Relaxed structures: I41/amd Sn(110) on P4/mmm Sr2Nb5O9(001)

5 cells of Sn(110) on 4 of Sr2Nb5O9(001), with [1-10] along [100]; the film is strained by +4.0% and +0.3% in the plane and −1.2% along its normal. The learned potential PET-MAD placed the film on the substrate, for up to three pairs of terminations. DFT then relaxed up to 6 Å on each side of the interface, with the rest of the substrate held and the rest of the film rigid, and the same atoms of each slab alone.

The interface (Nb20O36Sn30Sr8), relaxed in r2SCAN+rVV10:
94
Lattice="-8.28 0 0 -4.14 -8.28 0 0 0 38.4" pbc="T T F"
O -10.355 -8.278 7.564
O -6.215 -8.278 7.564
O -8.279 -6.207 7.566
O -4.139 -6.207 7.566
O -6.215 -4.138 7.564
O -2.075 -4.138 7.564
O -8.279 -2.067 7.566
O -4.139 -2.067 7.566
Nb -10.345 -6.203 7.684
Nb -6.205 -6.203 7.684
Nb -6.205 -2.063 7.684
Nb -2.065 -2.063 7.684
Nb -8.279 -6.211 9.623
Nb -4.139 -6.211 9.623
Nb -10.347 -4.146 9.624
Nb -6.207 -4.146 9.624
Nb -8.279 -2.071 9.623
Nb -4.139 -2.071 9.623
Nb -6.208 -0.006 9.624
Nb -2.067 -0.006 9.624
O -8.279 -4.141 9.747
O -4.139 -4.141 9.747
O -8.279 -0.001 9.747
O -4.139 -0.001 9.747
Nb -10.348 -6.21 11.664
Nb -6.208 -6.21 11.664
Nb -6.208 -2.07 11.664
Nb -2.068 -2.07 11.664
O -8.28 -6.21 11.814
O -4.14 -6.21 11.814
O -6.21 -4.14 11.814
O -2.07 -4.14 11.814
O -8.28 -2.07 11.814
O -4.14 -2.07 11.814
O -6.21 0 11.814
O -2.07 0 11.814
Sr -12.366 -8.272 13.704
Sr -8.225 -8.272 13.704
O -10.387 -6.325 13.723
O -6.214 -6.332 13.721
Sr -8.232 -4.125 13.678
Sr -4.082 -4.139 13.682
O -6.235 -1.952 13.722
O -2.09 -1.956 13.724
O -6.169 -4.136 15.437
O -10.309 -4.137 15.456
O -8.268 -6.127 15.55
O -4.129 -6.124 15.602
O -8.269 -2.135 15.582
O -4.128 -2.135 15.576
Nb -10.282 -6.197 15.696
Nb -6.148 -6.193 15.692
Nb -6.138 -2.07 15.691
Nb -2.004 -2.063 15.699
O -6.151 -8.275 15.836
O -6.15 0.001 15.834
Sr -8.231 -4.118 17.536
O -10.324 -5.931 17.562
O -6.247 -5.917 17.556
Sr -4.085 -4.147 17.572
O -6.219 -2.359 17.555
O -2.079 -2.342 17.563
Sr -6.139 -8.256 18.435
Sr -6.188 -0.009 18.425
Sn -4.065 -6.024 20.782
Sn -4.081 -2.784 20.837
Sn -8.252 -1.27 20.891
Sn -8.257 -7.667 21.01
Sn -8.211 -4.436 20.957
Sn -5.822 -7.604 22.642
Sn -10.123 -5.939 22.746
Sn -5.884 -4.326 22.745
Sn -5.929 -1.085 22.696
Sn -1.832 -2.692 22.75
Sn -12.064 -7.977 24.911
Sn -7.954 -6.334 24.912
Sn -3.83 -4.642 24.946
Sn -7.963 -2.988 24.919
Sn -3.81 -1.295 24.934
Sn -9.85 -7.536 26.892
Sn -5.71 -5.88 26.892
Sn -9.85 -4.224 26.892
Sn -5.71 -2.568 26.892
Sn -1.57 -0.912 26.892
Sn -3.64 -6.724 28.977
Sn -7.78 -5.069 28.977
Sn -3.64 -3.413 28.977
Sn -7.78 -1.756 28.977
Sn -3.64 -0.1 28.977
Sn -5.715 -7.535 30.932
Sn -9.855 -5.879 30.932
Sn -5.715 -4.223 30.932
Sn -1.575 -2.567 30.932
Sn -5.715 -0.911 30.932

The strained slab of I41/amd Sn(110) alone (Sn30), relaxed in r2SCAN+rVV10:
30
Lattice="-8.28 0 0 -4.14 -8.28 0 0 0 24" pbc="T T F"
Sn -11.265 -7.556 6.983
Sn -7.125 -5.905 6.983
Sn -2.983 -4.251 6.985
Sn -7.121 -2.591 6.982
Sn -2.983 -0.931 6.982
Sn -5.322 -7.632 8.849
Sn -5.322 -4.324 8.847
Sn -9.461 -2.665 8.845
Sn -5.321 -1.008 8.846
Sn -9.46 -5.979 8.85
Sn -7.467 -7.362 11.018
Sn -3.327 -5.703 11.018
Sn -7.468 -4.047 11.017
Sn -3.329 -2.392 11.014
Sn -7.468 -0.737 11.017
Sn -9.77 -7.597 12.987
Sn -5.63 -5.941 12.987
Sn -9.77 -4.285 12.987
Sn -5.63 -2.629 12.987
Sn -1.49 -0.973 12.987
Sn -3.56 -6.785 15.072
Sn -7.7 -5.129 15.072
Sn -3.56 -3.473 15.072
Sn -7.7 -1.817 15.072
Sn -3.56 -0.161 15.072
Sn -5.635 -7.596 17.027
Sn -9.775 -5.94 17.027
Sn -5.635 -4.284 17.027
Sn -1.495 -2.628 17.027
Sn -5.635 -0.972 17.027

The interface (Nb20O36Sn30Sr8), relaxed in r2SCAN+rVV10:
94
Lattice="-8.28 0 0 -4.14 -8.28 0 0 0 36" pbc="T T F"
O -10.375 -6.226 6.508
O -6.235 -6.226 6.508
O -6.235 -2.086 6.508
O -2.095 -2.086 6.508
Sr -12.403 -8.276 6.845
Sr -8.263 -8.276 6.845
Sr -8.263 -4.136 6.845
Sr -4.123 -4.136 6.845
Nb -10.349 -6.211 8.458
O -8.283 -6.209 8.456
Nb -6.209 -6.211 8.458
O -4.143 -6.209 8.456
O -10.345 -4.144 8.455
O -6.205 -4.144 8.455
O -8.283 -2.069 8.456
Nb -6.209 -2.071 8.458
O -4.143 -2.069 8.456
Nb -2.069 -2.071 8.458
O -6.205 -0.004 8.455
O -2.065 -0.004 8.455
O -10.359 -6.216 10.412
O -6.219 -6.216 10.412
O -6.219 -2.076 10.412
O -2.079 -2.076 10.412
Sr -12.415 -8.277 10.64
Sr -8.275 -8.277 10.64
Sr -8.275 -4.137 10.64
Sr -4.135 -4.137 10.64
O -8.282 -6.213 12.344
O -4.141 -6.211 12.344
O -6.208 -4.14 12.334
O -2.072 -4.141 12.345
O -6.212 -0.004 12.338
O -2.068 -0.004 12.34
O -8.282 -2.071 12.353
O -4.141 -2.071 12.353
Nb -10.352 -6.215 12.516
Nb -6.211 -6.211 12.514
Nb -6.211 -2.072 12.513
Nb -2.071 -2.073 12.516
O -8.279 -4.14 14.446
O -4.141 -4.141 14.448
O -8.279 -0.003 14.447
O -4.142 -0.005 14.447
Nb -8.281 -6.212 14.521
Nb -4.139 -6.212 14.523
Nb -10.347 -4.145 14.521
Nb -6.212 -4.13 14.516
Nb -8.27 -2.071 14.535
Nb -4.148 -2.074 14.534
Nb -6.208 -0.009 14.523
Nb -2.071 -0.002 14.514
O -10.353 -8.255 16.537
O -6.215 -4.171 16.53
O -2.071 -0.021 16.548
Nb -10.349 -6.185 16.57
O -8.279 -6.217 16.567
Nb -6.211 -6.246 16.569
O -4.141 -6.21 16.567
O -2.07 -4.127 16.558
O -8.272 -2.07 16.583
Nb -6.207 -2.071 16.641
O -4.146 -2.074 16.586
Nb -2.07 -2.076 16.57
Sn -6.209 -3.716 19.41
Sn -6.197 -6.932 19.471
Sn -10.335 -5.599 19.488
Sn -2.079 -2.026 19.5
Sn -6.18 -0.586 19.463
Sn -8.596 -3.872 21.208
Sn -8.471 -7.223 21.328
Sn -4.347 -5.505 21.325
Sn -4.349 -2.238 21.339
Sn -0.269 -0.505 21.27
Sn -10.671 -6.901 23.463
Sn -6.495 -5.232 23.485
Sn -2.37 -3.587 23.462
Sn -6.504 -1.922 23.488
Sn -2.344 -0.272 23.511
Sn -4.651 -7.181 25.453
Sn -8.791 -5.525 25.453
Sn -4.651 -3.869 25.453
Sn -8.791 -2.213 25.453
Sn -4.651 -0.557 25.453
Sn -10.861 -8.026 27.538
Sn -6.721 -6.37 27.538
Sn -2.581 -4.714 27.538
Sn -6.721 -3.058 27.538
Sn -2.581 -1.402 27.538
Sn -8.796 -7.181 29.493
Sn -4.656 -5.525 29.493
Sn -8.796 -3.869 29.493
Sn -4.656 -2.213 29.493
Sn -0.516 -0.557 29.493
